Relaxed point defects in LuYLi2Te4 (P2/m)

Each is one defect in a periodic cell, named by the atoms that it adds and removes. Nearby atoms may have rearranged, and its site needn't be the most stable one. Unless it was free, the lattice is the bulk crystal's, which may come from another functional.

One Te vacancy (Li16Lu8Te31Y8, charge +2), loosely relaxed in r2SCAN+rVV10:
63
Lattice="1.3554 8.6057 -7.2823 1.3554 -8.6057 -7.2823 -14.2321 0 0.0413" pbc="T T T"
Te -6.365 -0.003 -13.636
Y -1.237 -0.002 -12.611
Te -3.181 -2.164 -11.775
Te -3.18 2.158 -11.772
Li -5.1 0.001 -10.967
Li -5.079 -4.298 -10.898
Li -5.082 4.291 -10.898
Li 1.8 -2.405 -10.802
Li 1.805 2.405 -10.806
Te -7.091 -2.086 -10.028
Te 0.226 -0.001 -10.002
Te -7.09 2.082 -10.026
Te 0.076 -4.403 -9.949
Te 0.075 4.399 -9.949
Y -8.954 -4.32 -9.16
Li -1.635 -2.147 -9.209
Li -1.637 2.149 -9.205
Y -8.953 4.315 -9.161
Y -8.862 -0.002 -8.783
Te -3.839 -0.004 -8.29
Te -3.814 -4.334 -8.19
Te -10.958 -2.14 -8.165
Te -10.954 2.137 -8.167
Te -3.813 4.331 -8.19
Te -10.935 -6.511 -8.013
Te -10.935 6.509 -8.012
Lu -5.761 -6.461 -7.255
Lu 1.352 -4.312 -7.286
Lu -5.699 -2.189 -7.306
Lu 1.338 -0.001 -7.264
Lu -5.696 2.184 -7.306
Lu 1.352 4.307 -7.284
Lu -5.764 6.457 -7.258
Te -7.665 -4.266 -6.373
Te -0.578 -2.164 -6.432
Te -0.581 2.157 -6.43
Te -7.665 4.26 -6.373
Te -0.508 -6.512 -6.339
Te -0.507 6.509 -6.342
Te -7.566 0 -6.2
Li -9.534 -6.11 -5.46
Y -2.636 -0.004 -5.527
Li -9.536 6.102 -5.458
Y -2.573 -4.317 -5.379
Y -2.571 4.312 -5.379
Li -9.871 -2.187 -5.308
Li -9.876 2.182 -5.305
Te -11.655 -4.367 -4.544
Te -4.519 -2.162 -4.543
Te -11.639 -0.005 -4.546
Te -4.519 2.154 -4.541
Te -11.657 4.36 -4.54
Li -13.52 -2.178 -3.633
Li -13.519 2.172 -3.63
Li -6.362 -0.004 -3.499
Te -1.299 -0.001 -2.845
Te -8.339 -2.166 -2.745
Te -8.338 2.162 -2.745
Li -3.135 -2.128 -1.861
Y -10.275 -0.002 -1.898
Li -3.134 2.127 -1.856
Te -5.166 -0.004 -0.863
Lu -0.148 0.001 -0.327

One Lu vacancy (Li16Lu7Te32Y8, charge -3), loosely relaxed in r2SCAN+rVV10:
63
Lattice="1.3554 8.6057 -7.2823 1.3554 -8.6057 -7.2823 -14.2321 0 0.0413" pbc="T T T"
Te -6.325 0 -13.636
Y -1.109 0.002 -12.708
Li -8.634 -2.08 -12.612
Li -8.627 2.077 -12.618
Te -3.16 -2.124 -11.794
Te -10.311 0.001 -11.811
Te -3.159 2.125 -11.795
Li -12.141 -2.064 -10.983
Li -12.143 2.071 -10.978
Li -5.098 0.002 -10.883
Te 0.132 -4.279 -9.983
Te -6.983 -2.16 -10.03
Te 0.108 0.004 -9.968
Te -6.982 2.163 -10.029
Te 0.125 4.286 -9.983
Y -8.978 -4.334 -9.153
Li -1.667 -2.154 -9.185
Y -8.972 0.001 -9.217
Li -1.669 2.159 -9.184
Y -8.979 4.337 -9.152
Te -3.846 -4.293 -8.177
Te -3.837 0 -8.18
Te -3.845 4.297 -8.176
Te -10.932 -6.447 -8.11
Te -10.944 -2.157 -8.087
Te -10.944 2.157 -8.088
Te -10.93 6.45 -8.111
Lu -5.762 -6.452 -7.262
Lu 1.349 -4.402 -7.283
Lu -5.765 -2.15 -7.265
Lu 1.354 -0.001 -7.283
Lu -5.764 2.152 -7.265
Lu 1.352 4.405 -7.283
Lu -5.764 6.452 -7.262
Te -0.594 -6.451 -6.42
Te -7.678 -4.296 -6.354
Te -0.582 -2.154 -6.437
Te -0.582 2.154 -6.439
Te -7.678 4.297 -6.353
Te -0.594 6.454 -6.418
Te -7.684 0.002 -6.349
Y -2.542 -4.335 -5.379
Y -2.54 4.338 -5.377
Li -9.852 -2.158 -5.346
Y -2.546 0.001 -5.312
Li -9.851 2.158 -5.346
Te -11.65 -4.282 -4.551
Te -11.625 0.001 -4.567
Te -4.536 -2.159 -4.504
Te -4.536 2.16 -4.503
Te -11.652 4.283 -4.547
Li -6.437 -4.301 -3.624
Li 0.619 -2.072 -3.555
Li -6.423 0 -3.645
Li 0.626 2.074 -3.557
Li -6.438 4.303 -3.624
Te -8.358 -2.126 -2.734
Te -1.208 0.005 -2.733
Te -8.359 2.129 -2.735
Li -2.89 -2.065 -1.915
Li -2.883 2.082 -1.92
Y -10.412 0 -1.825
Te -5.198 0 -0.891

One Y vacancy (Li16Lu8Te32Y7, charge -3), loosely relaxed in r2SCAN+rVV10:
63
Lattice="1.3554 8.6057 -7.2823 1.3554 -8.6057 -7.2823 -14.2321 0 0.0413" pbc="T T T"
Lu -11.468 0.002 -14.444
Te -6.321 0.002 -13.65
Y -1.205 0.002 -12.652
Li -8.584 -2.054 -12.487
Li -8.58 2.054 -12.488
Te -3.159 -2.143 -11.795
Te -10.328 0.003 -11.809
Te -3.162 2.144 -11.794
Li -12.089 -2.065 -10.895
Li -12.088 2.071 -10.894
Li -5.214 -4.225 -10.819
Li -5.257 0 -10.805
Li -5.215 4.229 -10.821
Te 0.123 -4.295 -9.981
Te -6.966 -2.149 -10.04
Te 0.088 0.003 -9.964
Te -6.965 2.15 -10.04
Te 0.122 4.299 -9.982
Y -8.914 -4.176 -9.171
Li -1.696 -2.16 -9.18
Li -1.699 2.167 -9.179
Y -8.913 4.181 -9.171
Te -3.825 -4.289 -8.154
Te -3.812 0.001 -8.163
Te -3.825 4.294 -8.153
Te -10.92 -6.442 -8.126
Te -10.943 -2.142 -8.142
Te -10.943 2.143 -8.141
Te -10.921 6.447 -8.125
Lu -5.761 -6.439 -7.268
Lu -12.823 -4.264 -7.254
Lu -5.841 -2.09 -7.305
Lu -12.773 0.002 -7.289
Lu -5.841 2.093 -7.303
Lu -12.82 4.267 -7.253
Lu -5.763 6.444 -7.268
Te -0.594 -6.447 -6.439
Te -7.68 -4.299 -6.364
Te -0.58 -2.132 -6.415
Te -0.58 2.136 -6.414
Te -7.677 4.303 -6.362
Te -0.593 6.449 -6.437
Te -7.669 0 -6.292
Li -9.777 -2.074 -5.466
Li -9.785 2.081 -5.463
Y -2.567 -4.299 -5.371
Y -2.567 4.301 -5.368
Y -2.589 0.003 -5.344
Te -11.634 -4.271 -4.555
Te -11.635 4.273 -4.55
Te -4.525 -2.174 -4.507
Te -11.647 0.001 -4.546
Te -4.525 2.176 -4.505
Li -6.464 0.002 -3.748
Li -13.548 -2.155 -3.589
Li -13.549 2.157 -3.59
Te -8.364 -2.148 -2.726
Te -1.226 0.002 -2.694
Te -8.366 2.156 -2.726
Li -3.025 -2.163 -1.932
Y -10.303 0.001 -1.871
Li -3.024 2.171 -1.931
Te -5.189 0.003 -0.888

One interstitial Te atom (Li16Lu8Te33Y8, charge -2), relaxed in r2SCAN+rVV10:
65
Lattice="1.3554 8.6057 -7.2823 1.3554 -8.6057 -7.2823 -14.2321 0 0.0413" pbc="T T T"
Lu 2.661 0.049 -14.518
Te -6.328 0.096 -13.651
Y -1.195 0.146 -12.891
Li -8.442 -2.195 -12.571
Li -8.405 2.146 -12.638
Te -3.157 -2.08 -11.761
Te -10.176 -0.079 -11.838
Te -3.223 2.152 -11.78
Li -5.112 -4.256 -10.916
Li -12.149 -2.055 -10.864
Li -5.097 0.027 -10.917
Li -5.098 4.277 -10.912
Li -12.251 2.143 -10.321
Te 0.227 -4.186 -10.029
Te -7.065 -2.108 -9.983
Te -7.036 2.15 -9.971
Te 0.037 -0.043 -9.948
Te 0.038 4.339 -9.949
Li -1.699 2.15 -9.182
Y -8.952 -4.295 -9.136
Li -1.723 -2.2 -9.149
Y -9.005 -0.004 -9.149
Y -9.008 4.302 -9.147
Te -4.087 -3.788 -8.287
Te -10.974 -6.454 -8.144
Te -10.964 -2.161 -8.069
Te -3.923 0.06 -8.121
Te -3.929 4.242 -8.112
Te -10.968 6.459 -8.065
Te -10.955 2.146 -7.964
Te -2.445 -6.456 -7.824
Lu -5.44 -6.457 -7.445
Lu 1.283 -0.026 -7.301
Lu 1.281 4.319 -7.301
Lu 1.309 -4.35 -7.234
Lu -5.827 2.148 -7.208
Lu -5.971 -2.04 -7.091
Lu -5.979 6.344 -7.082
Te -7.68 -4.396 -6.369
Te -0.595 -2.182 -6.386
Te -0.631 2.148 -6.372
Te -0.593 6.483 -6.38
Te -7.844 0.095 -6.279
Te -7.844 4.2 -6.279
Te -0.035 -6.455 -5.589
Y -2.548 -4.45 -5.609
Y -2.646 -0.06 -5.383
Y -2.646 4.362 -5.381
Li -9.787 -2.123 -5.294
Li -9.903 2.146 -5.226
Te -11.526 -4.23 -4.558
Te -4.509 -2.229 -4.484
Te -11.675 -0.02 -4.534
Te -4.536 2.149 -4.463
Te -11.68 4.311 -4.534
Li -13.503 -2.254 -3.586
Li -6.465 -0.046 -3.634
Li -13.463 2.148 -3.65
Te -1.129 -0.121 -2.751
Te -8.356 2.151 -2.755
Te -8.423 -2.197 -2.695
Li -2.438 2.149 -2.705
Li -3.075 -2.106 -1.865
Y -10.31 -0.01 -1.853
Te -5.445 -0.522 -1.001

One interstitial Lu atom (Li16Lu9Te32Y8, charge +3), loosely relaxed in r2SCAN+rVV10:
65
Lattice="1.3554 8.6057 -7.2823 1.3554 -8.6057 -7.2823 -14.2321 0 0.0413" pbc="T T T"
Lu 2.67 -0.027 -14.467
Te -6.457 -0.009 -13.587
Li -8.42 -1.975 -12.663
Li -8.463 2.149 -12.593
Y -1.324 -0.021 -12.477
Te -10.337 0.09 -11.811
Te -3.289 -2.159 -11.697
Te -3.276 2.146 -11.689
Li -5.263 -4.257 -10.875
Li -12.153 -2.007 -10.883
Li -5.177 0.021 -10.851
Li -5.175 4.278 -10.852
Li -12.226 2.15 -10.676
Te -7.076 2.151 -9.982
Te -7.03 -2.116 -9.943
Te 0.045 0.032 -9.854
Te 0.041 4.268 -9.857
Te -0.233 -4.185 -9.775
Y -8.995 -4.275 -9.131
Y -9.032 0.002 -9.119
Li -1.812 2.151 -9.118
Y -9.036 4.295 -9.119
Lu -2.071 -6.456 -8.969
Li -1.906 -1.915 -9.012
Li -1.908 6.222 -9.011
Te -11.182 -6.461 -8.431
Te -11.049 -2.169 -8.146
Te -3.9 0.019 -8.086
Te -3.897 4.281 -8.082
Te -11.05 6.475 -8.146
Te -3.966 -4.3 -8.045
Te -11.006 2.145 -8.003
Lu -5.873 2.15 -7.262
Lu 1.315 -4.283 -7.188
Lu -5.891 -2.105 -7.165
Lu 1.292 -0.026 -7.203
Lu 1.29 4.321 -7.204
Lu -5.892 6.404 -7.164
Lu -5.925 -6.454 -7.141
Te -0.666 -6.461 -6.288
Te -7.811 -4.298 -6.304
Te -0.663 -2.156 -6.282
Te -7.775 0.014 -6.303
Te -7.777 4.284 -6.307
Te -0.665 6.46 -6.279
Te -0.491 2.143 -5.967
Li -9.78 -2.338 -5.381
Li -9.572 2.148 -5.417
Y -2.667 -0.05 -5.338
Y -2.666 4.347 -5.337
Y -2.676 -4.287 -5.199
Te -11.528 -0.267 -4.586
Te -11.522 4.567 -4.584
Te -11.694 -4.399 -4.531
Te -4.635 2.148 -4.456
Te -4.642 -2.148 -4.418
Li -12.33 2.152 -4.183
Li -13.512 -2.303 -3.602
Li -6.614 -0.052 -3.588
Li -0.411 2.151 -3.1
Te -8.388 -2.191 -2.661
Te -8.411 2.149 -2.676
Te -1.583 -0.119 -2.491
Y -10.35 -0.032 -1.851
Te -5.322 -0.005 -0.761

One interstitial Y atom (Li16Lu8Te32Y9, charge +3), loosely relaxed in r2SCAN+rVV10:
65
Lattice="1.3554 8.6057 -7.2823 1.3554 -8.6057 -7.2823 -14.2321 0 0.0413" pbc="T T T"
Te -6.174 -0.018 -13.727
Y -1.145 -0.016 -12.643
Te -10.003 -0.12 -11.959
Te -3.095 -2.184 -11.835
Te -3.096 2.149 -11.815
Li -11.31 2.143 -11.381
Li -12.183 -2.292 -10.862
Li -4.888 -0.049 -10.911
Te -6.857 -2.139 -10.073
Te 0.209 -4.378 -9.989
Te -6.86 2.15 -9.998
Te 0.074 -0.274 -9.928
Te 0.077 4.574 -9.927
Li 0.827 2.151 -9.749
Y -8.807 -4.291 -9.287
Li -1.716 -2.317 -9.119
Y -8.832 -0.048 -9.144
Li -1.986 2.147 -9.104
Y -8.834 4.345 -9.142
Te -10.965 2.147 -8.409
Te -10.85 -6.454 -8.242
Te -3.69 -4.293 -8.19
Te -10.821 -2.173 -8.197
Te -3.725 0.015 -8.196
Te -3.726 4.288 -8.195
Te -10.82 6.474 -8.196
Lu -5.565 -6.455 -7.347
Lu -12.812 -4.291 -7.324
Lu -5.599 -2.102 -7.32
Lu -12.775 -0.07 -7.254
Lu -12.775 4.369 -7.252
Lu -5.6 6.406 -7.32
Lu -5.619 2.151 -7.206
Te -0.486 2.148 -6.544
Te -7.524 -4.28 -6.449
Te -0.453 -2.185 -6.365
Te -7.598 0.011 -6.395
Te -7.594 4.289 -6.398
Te -0.452 6.488 -6.363
Te -0.376 -6.457 -6.212
Y -9.465 -6.455 -5.502
Li -9.617 -1.946 -5.459
Li -9.62 6.235 -5.455
Y -2.5 -4.289 -5.36
Y -2.459 0.001 -5.39
Li -9.703 2.147 -5.39
Y -2.458 4.3 -5.39
Te -11.365 -4.191 -4.672
Te -4.45 -2.122 -4.551
Te -11.541 0.032 -4.614
Te -11.541 4.262 -4.616
Te -4.402 2.151 -4.495
Li 0.704 2.15 -3.832
Li -6.239 -4.248 -3.618
Li -13.537 -2.016 -3.581
Li -6.297 0.014 -3.634
Li -6.298 4.287 -3.635
Te -8.213 -2.166 -2.792
Te -8.209 2.152 -2.806
Te -1.148 0.072 -2.71
Y -10.162 -0.012 -2.004
Li -2.973 2.15 -1.857
Li -3.066 -1.983 -1.839
Te -5.044 -0.011 -0.91
Lu -14.166 -0.012 -0.044

Te in place of one Li atom (Li15Lu8Te33Y8, charge +1), loosely relaxed in r2SCAN+rVV10:
64
Lattice="1.3554 8.6057 -7.2823 1.3554 -8.6057 -7.2823 -14.2321 0 0.0413" pbc="T T T"
Te -6.349 -0.008 -13.566
Y -1.109 0.092 -12.694
Li -8.449 -2.182 -12.64
Li -8.583 2.151 -12.598
Te -3.094 -2.099 -11.789
Te -10.436 0.056 -11.807
Te -3.111 2.145 -11.749
Li -12.127 -2.16 -10.961
Li -5.054 -4.278 -10.886
Li -5.038 -0.025 -10.898
Te 1.325 2.217 -10.892
Te 0.213 -4.153 -10.098
Te -6.985 -2.135 -10.002
Te -6.999 2.148 -10.042
Te 0.007 -0.046 -9.845
Te -0.022 4.392 -9.795
Y -8.887 -4.299 -9.076
Li -1.992 -2.537 -9.123
Y -8.945 0.005 -9.139
Y -8.944 4.289 -9.13
Li -2.004 2.144 -9.007
Te -3.842 -0.017 -8.176
Te -3.846 4.313 -8.183
Te -10.915 -6.457 -8.123
Te -3.887 -4.314 -8.112
Te -10.931 -2.152 -8.097
Te -10.932 6.449 -8.101
Te -10.841 2.145 -7.93
Lu 1.358 -4.339 -7.342
Lu -5.772 2.149 -7.275
Lu -5.777 -6.452 -7.189
Lu -5.768 -2.156 -7.209
Lu -5.775 6.442 -7.212
Te -0.779 -6.469 -7.14
Lu -12.781 -0.004 -7.088
Lu -12.769 4.304 -7.072
Te -0.578 -2.177 -6.501
Te -0.582 6.477 -6.503
Te -0.554 2.148 -6.413
Te -7.708 -4.299 -6.277
Te -7.678 0 -6.332
Te -7.682 4.292 -6.327
Y -2.422 -4.43 -5.384
Li -9.784 -2.09 -5.367
Y -2.572 -0.036 -5.402
Y -2.57 4.327 -5.411
Li -9.745 2.153 -5.278
Te -11.799 -4.348 -4.525
Te -4.441 -2.226 -4.504
Te -11.593 -0.004 -4.473
Te -4.515 2.149 -4.526
Te -11.594 4.314 -4.459
Li -13.472 -2.116 -3.688
Li 0.667 2.158 -3.651
Li -6.391 -4.285 -3.618
Li -6.41 -0.041 -3.624
Te -1.129 -0.134 -2.823
Te -8.345 -2.176 -2.723
Te -8.315 2.15 -2.687
Li -2.739 2.155 -2.444
Li -3.342 -1.735 -1.854
Y -10.247 -0.01 -1.802
Te -5.262 0.002 -0.852
Lu 0.005 0.027 -0.054

Te in place of one Li atom (Li15Lu8Te33Y8, charge +3), relaxed in r2SCAN+rVV10:
64
Lattice="1.3554 8.6057 -7.2823 1.3554 -8.6057 -7.2823 -14.2321 0 0.0413" pbc="T T T"
Te -6.367 -0.029 -13.617
Y -1.317 -0.04 -12.676
Li -8.366 2.159 -12.699
Te -3.191 -2.174 -11.767
Te -10.313 0.017 -11.832
Te -3.183 2.147 -11.753
Li -12.194 -2.259 -10.885
Li -5.084 0.003 -10.907
Te -12.196 2.148 -10.883
Te -6.979 2.153 -10.061
Te 0.063 -4.315 -9.967
Te -6.976 -2.175 -10.042
Te 0.158 0.008 -9.987
Te 0.15 4.285 -9.984
Y -8.93 -4.317 -9.142
Li -1.928 -2.376 -9.074
Y -8.85 -0.037 -9.135
Li -1.799 2.15 -9.117
Y -8.85 4.334 -9.136
Te -3.858 -4.351 -8.165
Te -3.797 -0.031 -8.199
Te -10.951 2.149 -8.174
Te -3.803 4.328 -8.197
Te -10.948 -6.457 -8.123
Te -10.927 -2.142 -8.108
Te -10.928 6.436 -8.11
Lu 1.371 -4.271 -7.388
Lu -5.759 -2.151 -7.263
Lu -5.691 2.147 -7.329
Lu -5.759 6.452 -7.261
Lu -5.829 -6.452 -7.197
Lu -12.884 -0.037 -7.143
Lu -12.887 4.333 -7.141
Te -0.57 -6.457 -6.357
Te -0.591 -2.166 -6.421
Te -7.663 0.042 -6.365
Te -0.576 2.144 -6.41
Te -7.664 4.256 -6.366
Te -0.589 6.468 -6.424
Te -7.72 -4.274 -6.334
Li -9.592 -1.933 -5.459
Li -9.601 6.229 -5.455
Y -2.675 -4.267 -5.396
Y -2.595 0.005 -5.386
Y -2.592 4.294 -5.388
Li -9.693 2.15 -5.169
Te -11.579 0.007 -4.567
Te -11.584 4.282 -4.558
Te -11.68 -4.313 -4.545
Te -4.544 -2.13 -4.489
Te -4.552 2.15 -4.545
Li -6.436 -4.308 -3.626
Li 0.677 -2.041 -3.647
Li -6.437 0.021 -3.625
Li 0.679 2.151 -3.646
Li -6.438 4.277 -3.625
Te -8.33 -2.131 -2.758
Te -1.29 0.017 -2.688
Te -8.321 2.148 -2.703
Li -3.18 2.153 -2.081
Y -10.286 0.009 -1.864
Li -3.276 -1.929 -1.794
Te -5.214 0.044 -0.885
Lu 0.018 -0.036 -0.106

Te in place of one Li atom (Li15Lu8Te33Y8, charge -1), loosely relaxed in r2SCAN+rVV10:
64
Lattice="1.3554 8.6057 -7.2823 1.3554 -8.6057 -7.2823 -14.2321 0 0.0413" pbc="T T T"
Te -6.315 -0.034 -13.655
Y -1.187 -0.039 -12.661
Te -10.275 -0.433 -11.865
Te -10.107 2.722 -11.903
Te -3.147 -2.193 -11.792
Te -3.13 2.123 -11.789
Li 1.947 -2.272 -10.894
Li -5.072 -0.036 -10.946
Li -5.081 4.266 -10.929
Li 1.727 2.017 -10.762
Te -6.935 -2.204 -10.043
Te -6.836 2.092 -10.023
Te 0.13 4.246 -9.969
Te 0.142 -4.332 -9.87
Te 0.077 -0.073 -9.946
Y -8.937 4.212 -9.437
Y -8.915 -4.347 -9.151
Li -1.743 -2.216 -9.161
Y -8.87 -0.006 -9.244
Li -1.744 2.109 -9.156
Te -10.956 -6.516 -8.32
Te -3.805 -4.35 -8.182
Te -10.903 -2.165 -8.208
Te -3.78 -0.033 -8.172
Te -10.889 2.103 -8.104
Te -3.745 4.299 -8.132
Te -10.898 6.417 -8.119
Lu -5.715 -2.198 -7.291
Lu -5.68 2.169 -7.289
Lu -5.733 6.433 -7.281
Lu -12.806 8.574 -7.259
Lu -5.765 -6.483 -7.243
Lu -12.824 -0.043 -7.248
Lu -12.807 4.266 -7.24
Lu -12.695 -4.394 -7.021
Te -0.592 -2.183 -6.454
Te -7.686 4.274 -6.493
Te -0.596 -6.519 -6.444
Te -7.678 -4.307 -6.36
Te -7.603 0.009 -6.413
Te -0.555 2.12 -6.427
Te -0.561 6.412 -6.438
Li -9.431 -1.877 -5.598
Y -2.524 -4.344 -5.4
Y -2.53 -0.041 -5.378
Li -9.684 2.279 -5.422
Li -9.661 6.288 -5.446
Y -2.49 4.271 -5.278
Te -11.555 0.264 -4.601
Te -11.597 4.278 -4.571
Te -11.649 -3.041 -4.537
Te -4.489 -2.199 -4.518
Te -4.486 2.12 -4.503
Li 0.634 2.191 -3.654
Li -6.426 4.262 -3.703
Li -6.389 -0.035 -3.607
Li 0.291 -2.103 -3.407
Te -8.256 -2.164 -2.755
Te -1.303 0.001 -2.652
Te -8.29 2.131 -2.748
Li -3.089 -2.21 -1.88
Y -10.249 -0.033 -1.88
Li -3.099 2.163 -1.878
Te -5.166 -0.012 -0.882

Te in place of one Lu atom (Li16Lu7Te33Y8, charge -1), loosely relaxed in r2SCAN+rVV10:
64
Lattice="1.3554 8.6057 -7.2823 1.3554 -8.6057 -7.2823 -14.2321 0 0.0413" pbc="T T T"
Te 1.888 0.025 -14.242
Te -6.305 0.002 -13.647
Y -0.911 0.004 -12.797
Li -8.555 -2.124 -12.713
Li -8.563 2.108 -12.707
Te -3.083 -2.073 -11.81
Te -10.386 -0.003 -11.839
Te -3.084 2.075 -11.808
Li -5.04 0.004 -10.959
Li -5.068 -4.253 -10.915
Li -12.177 -2.23 -10.857
Li -5.075 4.258 -10.909
Li -12.16 2.209 -10.815
Te -6.967 -2.137 -10.079
Te -6.973 2.149 -10.081
Te 0.121 -4.304 -9.977
Te 0.193 0.002 -10.004
Te 0.127 4.303 -9.981
Y -8.916 -4.334 -9.177
Li -1.636 -2.126 -9.197
Y -8.914 0.007 -9.22
Li -1.638 2.12 -9.194
Y -8.92 4.342 -9.173
Te -10.878 -6.406 -8.154
Te -3.832 -4.261 -8.157
Te -3.826 0.002 -8.173
Te -3.825 4.273 -8.16
Te -10.888 6.412 -8.151
Te -10.866 -2.096 -8.118
Te -10.874 2.108 -8.114
Lu -5.719 -6.457 -7.252
Lu -12.73 -4.23 -7.302
Lu -5.781 -2.141 -7.304
Lu -5.78 2.151 -7.308
Lu -12.751 4.24 -7.298
Lu -5.712 6.465 -7.258
Lu -12.874 0.003 -7.236
Te -0.61 -6.017 -6.41
Te -7.649 -4.298 -6.364
Te -0.573 -2.102 -6.378
Te -7.701 0.001 -6.402
Te -0.572 2.103 -6.378
Te -7.646 4.316 -6.364
Te -0.621 6.025 -6.396
Y -2.578 0.006 -5.398
Y -2.7 -4.204 -5.285
Li -9.818 -2.161 -5.319
Li -9.813 2.15 -5.314
Y -2.69 4.21 -5.29
Te -11.614 -4.3 -4.561
Te -11.614 -0.001 -4.561
Te -11.608 4.292 -4.565
Te -4.611 -2.077 -4.493
Te -4.606 2.086 -4.497
Li -6.497 0.005 -3.569
Li -13.507 -2.118 -3.519
Li -13.51 2.114 -3.516
Te -8.317 -2.117 -2.738
Te -8.316 2.127 -2.735
Te -1.318 -0.002 -2.622
Li -3.089 -2.213 -1.894
Li -3.111 2.202 -1.916
Y -10.372 0.003 -1.835
Te -5.124 0.005 -0.894

Te in place of one Lu atom (Li16Lu7Te33Y8, charge -3), loosely relaxed in r2SCAN+rVV10:
64
Lattice="1.3554 8.6057 -7.2823 1.3554 -8.6057 -7.2823 -14.2321 0 0.0413" pbc="T T T"
Te -6.309 -0.009 -13.634
Te 2.06 1.146 -13.181
Y -0.901 0.107 -12.766
Li -8.461 2.095 -12.67
Te -3.079 -2.077 -11.806
Te -9.973 -0.256 -11.788
Te -3.161 2.104 -11.784
Li -12.087 -2.161 -11.002
Li -5.067 -4.223 -10.937
Li -5.074 -0.022 -10.89
Li -5.116 4.246 -10.865
Li 1.969 2.241 -10.667
Te 0.289 -4.232 -10.06
Te -6.989 -2.119 -10.007
Te -7.006 2.119 -9.981
Te 0.09 4.247 -10.018
Te 0.097 -0.086 -9.922
Y -8.946 -4.305 -9.163
Li -1.659 -2.258 -9.185
Li -1.673 2.087 -9.183
Y -8.975 4.319 -9.146
Y -8.988 -0.028 -9.037
Te -10.816 -6.438 -8.185
Te -4.02 -4.161 -8.218
Te -3.852 -0.008 -8.177
Te -3.841 4.283 -8.175
Te -10.94 6.418 -8.152
Te -10.964 2.123 -8.085
Te -10.957 -2.226 -8.045
Lu -5.756 -6.464 -7.265
Lu 1.352 -0.086 -7.27
Lu -5.731 2.151 -7.269
Lu 1.355 4.367 -7.288
Te -1.422 -6.065 -7.213
Lu 1.273 -4.676 -7.191
Lu -5.833 -2.091 -7.207
Lu -5.753 6.441 -7.218
Te -0.608 6.332 -6.467
Te -0.578 -2.229 -6.434
Te -0.568 2.116 -6.448
Te -7.687 -4.314 -6.325
Te -7.697 0.045 -6.273
Te -7.674 4.274 -6.327
Li -9.788 6.229 -5.516
Y -2.519 -0.025 -5.367
Y -2.54 4.339 -5.373
Y -2.722 -4.195 -5.309
Li -9.822 -2.193 -5.325
Li -9.844 2.115 -5.303
Te -11.605 -0.04 -4.564
Te -11.62 4.222 -4.575
Te -11.593 -4.316 -4.539
Te -4.621 -2.072 -4.458
Te -4.517 2.154 -4.504
Li -13.543 -2.152 -3.587
Li -6.44 0.05 -3.519
Li -13.537 2.005 -3.544
Te -1.15 -0.098 -2.779
Te -8.345 -2.161 -2.712
Te -8.34 2.125 -2.733
Li -2.589 2.102 -2.558
Li -2.956 -2.039 -1.895
Y -10.378 -0.023 -1.828
Te -5.246 -0.067 -0.882

Te in place of one Y atom (Li16Lu8Te33Y7, charge -1), loosely relaxed in r2SCAN+rVV10:
64
Lattice="1.3554 8.6057 -7.2823 1.3554 -8.6057 -7.2823 -14.2321 0 0.0413" pbc="T T T"
Te -6.343 0.023 -13.655
Y -1.245 -0.034 -12.607
Li -8.585 2.107 -12.517
Te -3.187 -2.196 -11.802
Te -10.328 -0.065 -11.783
Te -3.18 2.176 -11.815
Li 1.962 -2.144 -10.876
Li -5.027 0.211 -10.928
Li -12.147 2.119 -10.761
Te -6.571 -2.158 -10.213
Te -6.861 2.332 -10.144
Te 0.048 -4.356 -9.953
Te 0.114 4.291 -9.957
Te 0.072 0.005 -9.939
Te -8.647 -0.667 -9.305
Y -8.97 -3.889 -9.159
Li -1.689 -2.157 -9.164
Li -1.707 2.177 -9.172
Y -8.919 4.234 -9.191
Te -3.794 -4.333 -8.178
Te -3.775 0.023 -8.184
Te -3.792 4.362 -8.168
Te -10.929 6.467 -8.172
Te -10.923 -6.409 -8.091
Te -10.926 2.143 -8.087
Te -11.27 -2.281 -7.971
Lu -5.748 2.184 -7.413
Lu -5.808 -6.411 -7.293
Lu -5.654 -2.143 -7.263
Lu -5.772 6.481 -7.299
Lu 1.25 -4.429 -7.231
Lu -12.859 0.035 -7.239
Lu -12.825 4.293 -7.245
Lu -12.832 8.59 -7.246
Te -7.673 -0.048 -6.545
Te -7.673 -4.195 -6.421
Te -0.627 -2.165 -6.385
Te -0.58 2.17 -6.379
Te -7.659 4.305 -6.383
Te -0.584 6.452 -6.397
Te -0.612 -6.545 -6.335
Li -9.877 6.46 -5.51
Y -2.537 -0.022 -5.365
Li -9.953 2.192 -5.353
Y -2.563 4.293 -5.361
Y -2.559 -4.303 -5.346
Li -9.967 -2.187 -5.348
Te -4.553 2.091 -4.581
Te -11.703 -4.333 -4.512
Te -4.527 -2.14 -4.49
Te -11.68 0.024 -4.527
Te -11.648 4.378 -4.529
Li 0.65 -2.174 -3.651
Li -6.296 4.007 -3.74
Li -6.493 -4.2 -3.593
Li -13.559 2.178 -3.544
Li -6.457 0.055 -3.429
Te -8.371 -2.069 -2.771
Te -8.424 2.279 -2.757
Te -1.25 -0.008 -2.669
Li -3.019 -2.183 -1.865
Y -10.316 0.086 -1.889
Li -3.072 2.112 -1.878
Te -5.199 0.031 -0.871
